Relaxed structures: I41/a CaMoO4(112) on P-1 Ca2V2O7(101)

1 cell of CaMoO4(112) on 1 of Ca2V2O7(101), with [11-1] along [010]; the film is strained by +3.4% and −2.9% in the plane and +0.0% along its normal. The learned potential PET-MAD placed the film on the substrate, for up to three pairs of terminations. DFT then relaxed up to 6 Å on each side of the interface, with the rest of the substrate held and the rest of the film rigid, and the same atoms of each slab alone.

The interface (28 Ca, 12 Mo, 104 O and 16 V atoms), relaxed in r2SCAN+rVV10:
160
Lattice="6.9153 0 0 -0.3245 7.2178 0 0 0 56" pbc="T T F"
O 3.728 1.116 6.533
Ca 5.85 1.218 7.298
O 1.129 1.813 7.555
V 2.56 0.858 7.706
O 1.918 6.483 7.956
O 5.535 2.959 8.729
O 5.548 6.729 8.659
O 3.378 1.235 9.32
Ca 0.791 3.172 9.539
O 3.06 3.957 9.582
V 4.203 2.744 9.762
V 6.239 6.677 10.175
O 0.404 5.375 10.315
Ca 2.722 6.163 10.262
O 0.493 0.954 10.551
O 4.763 2.652 11.346
O 4.929 6.436 11.279
O 0.947 3.08 11.844
O 2.596 0.37 12.05
V 1.275 1.339 12.399
O 2.957 4.828 12.36
Ca 5.305 4.503 12.631
Ca 4.665 0.888 12.969
O 0.077 0.565 13.238
V 1.782 4.042 13.206
O 0.448 5.014 13.532
O 2.114 2.294 13.756
O 5.176 2.798 14.286
O 4.694 6.179 14.373
O 2.569 4.405 15.034
Ca -0.027 6.465 15.255
O 2.287 7.167 15.307
V 3.383 5.882 15.465
V 5.782 2.761 15.879
O -0.038 1.477 16.036
Ca 2.276 2.178 16.089
O 6.596 4.239 16.309
O 4.471 2.465 16.971
O 3.988 5.846 17.057
O 0.135 6.349 17.587
O 1.801 3.63 17.811
O 2.496 0.86 18.105
V 0.468 4.602 18.137
Ca 4.824 0.537 18.374
Ca 3.86 4.141 18.712
V 1.3 0.076 18.949
O 6.187 3.818 18.981
O -0.033 1.048 19.274
O 1.308 5.546 19.499
O 4.371 6.051 20.029
O 4.213 2.213 20.115
O 2.087 0.44 20.777
Ca 6.407 2.5 20.997
O 1.806 3.201 21.049
V 2.901 1.917 21.207
V 4.976 6.014 21.621
O 6.072 4.729 21.779
Ca 1.47 5.431 21.831
O 6.114 0.273 22.052
O 3.665 5.717 22.713
O 3.507 1.88 22.8
O 6.569 2.384 23.329
O 0.995 6.882 23.554
O 1.691 4.113 23.848
V -0.014 0.637 23.88
Ca 4.018 3.79 24.117
Ca 3.371 0.124 24.45
V 0.494 3.339 24.689
O 5.394 7.063 24.717
O 6.077 4.307 25.008
O 0.815 1.59 25.25
O 3.997 2.051 25.687
O 3.45 5.399 25.84
O 1.224 3.702 26.54
Ca 5.651 5.756 26.719
O 1.106 6.525 26.771
V 2.128 5.168 26.948
V 4.465 1.947 27.297
O 5.584 0.71 27.482
Ca 0.911 1.457 27.549
O 5.293 3.432 27.887
O 3.063 1.723 28.212
O 2.774 5.003 28.468
O 6.518 5.586 28.937
V 6.129 4.068 29.381
O 0.598 3.139 29.782
Ca 2.92 3.232 29.903
O 4.321 1.326 30.678
O 5.033 4.082 30.685
O 1.424 1.072 31.493
O 5.789 6.645 31.804
O 1.495 5.373 31.896
Ca 0.591 3.222 32.338
Mo 0.524 6.844 32.313
Mo 4.125 1.565 32.364
O 3.04 3.028 32.384
Ca 4.041 5.239 32.456
O 3.526 0.058 33.127
O 5.696 1.997 33.084
O 6.118 4.739 33.678
O 0.498 7.217 34.08
O 3.238 4.758 34.62
O 1.062 2.979 34.696
O 3.711 1.924 35.107
Ca 6.241 1.512 35.385
Mo 2.645 3.307 35.433
Mo 6.106 5.146 35.404
Ca 2.508 6.935 35.405
O 5.029 6.545 35.613
O 0.781 5.456 36.147
O 5.487 3.697 36.216
O 1.43 1.219 36.723
O 2.661 3.677 37.173
O 5.505 1.158 37.688
O 2.974 6.623 37.779
O 5.661 5.558 38.26
Mo 1.419 1.576 38.472
Ca 4.767 3.346 38.49
Ca 1.223 5.166 38.491
Mo 4.572 6.936 38.51
O 0.33 2.952 38.728
O 3.017 1.887 39.202
O 0.815 0.135 39.297
O 3.329 4.828 39.809
O 4.884 0.068 40.259
O 0.488 4.767 40.774
O 5.197 3.014 40.865
O 0.97 1.949 41.346
Ca 3.446 1.557 41.577
Mo -0.12 3.327 41.596
Mo 3.318 5.184 41.557
Ca -0.249 6.955 41.576
O 2.229 6.561 41.814
O 4.916 5.496 42.287
O 2.714 3.744 42.383
O 5.552 1.219 42.895
O -0.132 3.677 43.345
O 2.719 1.196 43.86
O 0.199 6.66 43.946
O 2.871 5.576 44.483
Mo 5.531 1.603 44.625
Ca 1.988 3.391 44.707
Ca 5.388 5.17 44.684
Mo 1.787 6.972 44.693
O 4.454 2.979 44.909
O 4.987 0.133 45.445
O 0.19 1.967 45.369
O 0.549 4.947 46.029
O 2.105 0.21 46.411
O 4.678 4.803 46.979
O 2.429 2.926 47.098
Ca 0.499 1.712 47.644
Ca 3.987 6.871 47.612
O 5.058 1.849 47.665
Mo 4.029 3.332 47.8
Mo 0.536 5.317 47.794
O 6.38 6.725 48.163
O 2.136 5.704 48.402
O 0.025 3.841 48.584
O 3.818 3.613 49.454

The strained slab of I41/a CaMoO4(112) alone (12 Ca, 12 Mo and 48 O atoms), relaxed in r2SCAN+rVV10:
72
Lattice="6.9153 0 0 -0.3245 7.2178 0 0 0 32" pbc="T T F"
O 4.361 1.3 6.592
O 1.25 1.047 7.466
O 5.707 6.429 7.648
O 1.463 5.39 7.89
Mo 4.15 1.565 8.25
Mo 0.394 6.799 8.261
O 3.118 3.045 8.395
Ca 0.765 3.183 8.386
Ca 3.861 5.244 8.414
O 5.751 1.975 8.95
O 3.503 0.087 9.067
O 6.088 4.697 9.627
O 0.383 7.174 10.025
O 3.206 4.773 10.592
O 1.076 2.941 10.667
O 3.729 1.922 11.12
Ca 6.194 1.521 11.332
Mo 6.078 5.154 11.344
Mo 2.655 3.302 11.408
Ca 2.472 6.949 11.355
O 4.993 6.547 11.564
O 0.753 5.455 12.092
O 5.461 3.713 12.176
O 1.403 1.222 12.688
O 2.634 3.681 13.139
O 5.477 1.161 13.653
O 2.947 6.626 13.744
O 5.634 5.561 14.226
Mo 1.392 1.579 14.437
Ca 4.74 3.349 14.456
Ca 1.196 5.169 14.457
Mo 4.545 6.939 14.476
O 0.303 2.955 14.694
O 2.99 1.89 15.167
O 0.787 0.138 15.262
O 3.302 4.831 15.774
O 4.857 0.072 16.225
O 0.461 4.77 16.739
O 5.17 3.017 16.83
O 0.943 1.952 17.311
Ca 3.419 1.56 17.542
Mo 3.291 5.188 17.523
Ca -0.276 6.958 17.541
Mo -0.147 3.33 17.562
O 2.202 6.564 17.78
O 2.687 3.747 18.348
O 4.889 5.499 18.253
O 5.525 1.222 18.86
O -0.159 3.681 19.311
O 2.692 1.199 19.826
O 0.172 6.663 19.912
O 2.844 5.579 20.449
Mo 5.504 1.606 20.59
Ca 5.361 5.174 20.649
Ca 1.961 3.394 20.673
Mo 1.76 6.975 20.658
O 4.427 2.982 20.874
O 0.163 1.97 21.335
O 4.96 0.136 21.411
O 0.521 4.95 21.994
O 2.078 0.213 22.376
O 4.651 4.807 22.945
O 2.401 2.929 23.063
Ca 0.472 1.715 23.61
O 5.031 1.853 23.631
Ca 3.96 6.875 23.578
Mo 4.002 3.336 23.766
Mo 0.509 5.321 23.76
O 6.353 6.728 24.128
O 2.109 5.707 24.368
O -0.002 3.844 24.55
O 3.791 3.616 25.419
